Relaxed structures from a DFT study of a stack of amorphous HfO2 between Pt(111) electrodes

They can include metastable forms and reference structures, such as a clean host or a free molecule. Learned potentials proposed many of the starting structures, and made any amorphous part.

A periodic cell (Hf46O92Pt75), relaxed in r2SCAN:
213
Lattice="10.0476 0 0 0.3865 10.0402 0 -0.5314 -0.224 28.2501" pbc="T T T"
Pt 9.019 7.31 0.04
Pt 7.049 9.316 0.033
Pt 9.781 9.929 0.014
Pt 4.564 1.184 0.134
Pt 5.378 3.79 0.113
Pt 6.25 6.42 0.088
Pt 3.554 5.845 0.157
Pt 8.937 1.485 2.244
Pt 9.748 4.158 2.178
Pt 6.232 0.843 2.279
Pt 1.54 2.096 2.326
Pt 7.025 3.522 2.259
Pt 7.795 6.154 2.284
Pt 0.455 6.798 2.341
Pt 5.841 8.153 2.254
Pt 8.53 8.846 2.293
Pt 3.465 0.084 2.358
Pt 4.233 2.795 2.399
Pt 2.349 4.79 2.362
Pt 5.054 5.476 2.417
Pt 3.124 7.499 2.368
Pt 1.182 9.459 2.371
Pt 7.789 0.352 4.536
Pt 5.855 2.367 4.516
Pt 8.567 3.066 4.491
Pt 5.454 9.708 4.504
Pt 0.398 1.07 4.593
Pt 3.092 1.718 4.598
Pt 1.166 3.787 4.579
Pt 3.865 4.426 4.631
Pt 6.637 5.048 4.551
Pt 9.32 5.724 4.599
Pt 4.666 7.079 4.621
Pt 7.388 7.703 4.561
Pt 10.059 8.39 4.646
Pt 1.93 6.437 4.699
Pt 2.679 9.064 4.67
Pt 4.716 1.234 6.718
Pt 5.491 3.921 6.744
Pt 7.428 1.938 6.754
Pt 2.723 3.335 6.825
Pt 8.17 4.649 6.838
Pt 6.226 6.618 6.835
Pt 4.304 8.651 6.844
Pt 7.048 9.302 6.788
Pt 9.332 -0.024 6.902
Pt 1.96 0.638 6.866
Pt 0.028 2.676 6.864
Pt 3.513 6.005 6.922
Pt 8.933 7.34 6.899
Pt 0.786 5.331 7.018
Pt 1.536 8.011 7.073
Pt 4.338 2.775 8.96
Pt 3.607 0.222 9.093
Pt 6.268 0.825 9.076
Pt 1.633 2.267 9.118
Pt 7.053 3.447 9.091
Pt 5.191 5.445 9.067
Pt 5.902 8.238 9.142
Pt 8.922 1.53 9.226
Pt 2.366 4.934 9.181
Pt 7.789 6.272 9.16
Pt 3.178 7.646 9.198
Pt 9.667 4.212 9.29
Pt 1.235 9.703 9.308
Pt 0.375 6.96 9.371
Pt 8.543 8.932 9.36
O 5.284 4.74 11.089
O 2.789 5.014 11.186
O 9.287 4.277 11.339
O 3.234 7.816 11.266
O 0.936 0.128 11.378
Hf 3.855 3.14 11.521
O 9.993 6.821 11.5
Hf 4.873 6.723 11.62
Hf 7.19 4.111 11.841
Hf 8.991 0.831 11.856
O 3.738 1.024 11.953
Hf 1.389 8.195 12.044
Hf 7.944 7.986 12.129
O 5.854 8.4 12.082
O 7.163 0.011 12.196
Hf 0.983 4.928 12.227
O 7.013 6.124 12.307
O 7.986 2.407 12.575
O 5.462 2.944 12.73
O 2.188 3.151 12.67
O 9.649 8.995 12.966
Hf 5.28 0.215 13.126
O 0.134 1.672 13.297
O 1.844 6.526 13.283
Hf 2.097 1.165 13.37
O 4.653 6.441 13.586
O 2.215 9.082 13.687
O 7.251 4.256 14.031
O 0.088 4.479 14
O 7.757 7.743 14.152
O 3.983 1.559 14.374
Hf 8.843 2.81 14.443
O 4.662 9.108 14.519
Hf 6.52 6.121 14.63
Hf 3.237 7.518 14.62
O 6.412 0.908 14.737
Hf 5.577 2.882 14.844
Hf 9.37 8.85 15.149
O 8.926 0.936 15.385
O 1.848 1.218 15.393
O 0.307 7.164 15.471
O 5.054 4.607 15.597
Hf 0.799 5.338 15.761
O 2.716 5.807 15.823
O 7.336 2.907 16.142
O 5.406 7.027 16.147
Hf 3.686 0.258 16.161
O 9.835 3.391 16.206
O 7.735 6.011 16.299
O 3.116 8.388 16.46
O 7.974 8.899 16.569
O 4.925 1.91 16.672
Hf 7.02 0.848 16.822
O 0.522 9.361 16.781
Hf 0.439 1.401 16.905
Hf 4.232 5.664 17.247
Hf 8.262 4.418 17.41
O 5.738 9.55 17.491
Hf 6.77 7.634 17.644
O 2.15 0.49 17.745
O 0.241 5.269 17.737
O 8.73 1.247 17.929
Hf 1.767 8.424 18.006
O 6.039 4.431 18.094
O 3.266 4.04 18.154
Hf 4.833 2.791 18.509
O 0.945 2.699 18.615
O 2.547 6.487 18.582
O 6.556 1.608 18.849
O 5.103 6.86 18.755
O 7.817 6.18 18.897
O 4.087 1.126 19.339
O 8.344 3.743 19.251
Hf 1.468 4.622 19.352
O 0.342 7.984 19.529
O 7.405 8.577 19.453
Hf 2.124 1.327 19.675
O 2.799 8.916 19.689
Hf 8.61 1.82 19.907
Hf 5.76 0.065 20.045
O 0.25 0.523 19.957
Hf 6.628 4.748 20.135
Hf 3.737 7.134 20.312
O 4.973 3.587 20.383
Hf 8.748 7.292 20.424
O 2.322 3.041 20.783
O 0.12 5.391 20.853
O 2.648 5.482 20.999
O 7.445 0.707 21.108
O 5.086 8.579 21.203
Hf 1.258 9.052 21.217
O 5.13 5.886 21.34
O 7.352 3.268 21.377
O 9.739 2.537 21.524
O 7.687 5.836 21.547
O 2.33 0.541 21.649
O 5.054 1.078 21.701
Hf 3.815 3.986 22.039
O 0.033 7.7 22.096
O 2.643 7.766 22.083
O 7.774 8.333 22.219
Hf 8.962 4.262 22.347
Hf 6.214 7.163 22.474
Hf 1.359 6.139 22.699
O 0.106 0.092 22.785
Hf 6.654 1.829 22.75
Hf 1.167 1.92 22.758
Hf 3.899 -0.131 22.889
O 0.965 4.082 23.05
O 3.014 2.586 23.347
O 5.505 3.572 23.255
O 3.048 5.255 23.705
O 9.404 5.771 23.673
Hf 9.181 8.859 23.74
O 5.178 8.306 23.82
O 8.058 3.178 23.919
O 7.816 0.617 23.966
O 5.173 0.923 24.101
O 6.316 6.046 24.116
O 2.502 0.023 24.361
O 0.895 7.567 24.592
O 0.702 2.309 24.77
Hf 2.308 3.797 24.925
Hf 6.158 4.286 25.09
O 8.069 7.757 25.154
Hf 8.893 1.736 25.35
O -0.342 -0.135 25.471
Hf 9.381 6.181 25.599
Hf 5.86 7.63 25.586
Hf 1.932 8.962 25.648
O 4.261 3.302 25.69
Hf 5.061 1.339 25.99
O 6.825 2.26 26.031
O 0.986 4.988 25.97
O 7.974 4.776 26.058
O 3.796 8.144 26.182
O 6.249 9.503 26.303
O 5.428 5.808 26.369
Pt -0.409 2.272 28.034
Pt 7.881 4.453 28.135
Pt 0.487 4.96 28.12
Pt 1.445 0.284 28.173
Pt 6.99 1.82 28.225
Pt 2.196 2.907 28.241
Pt 1.06 7.673 28.193
Pt 3.735 8.281 28.236
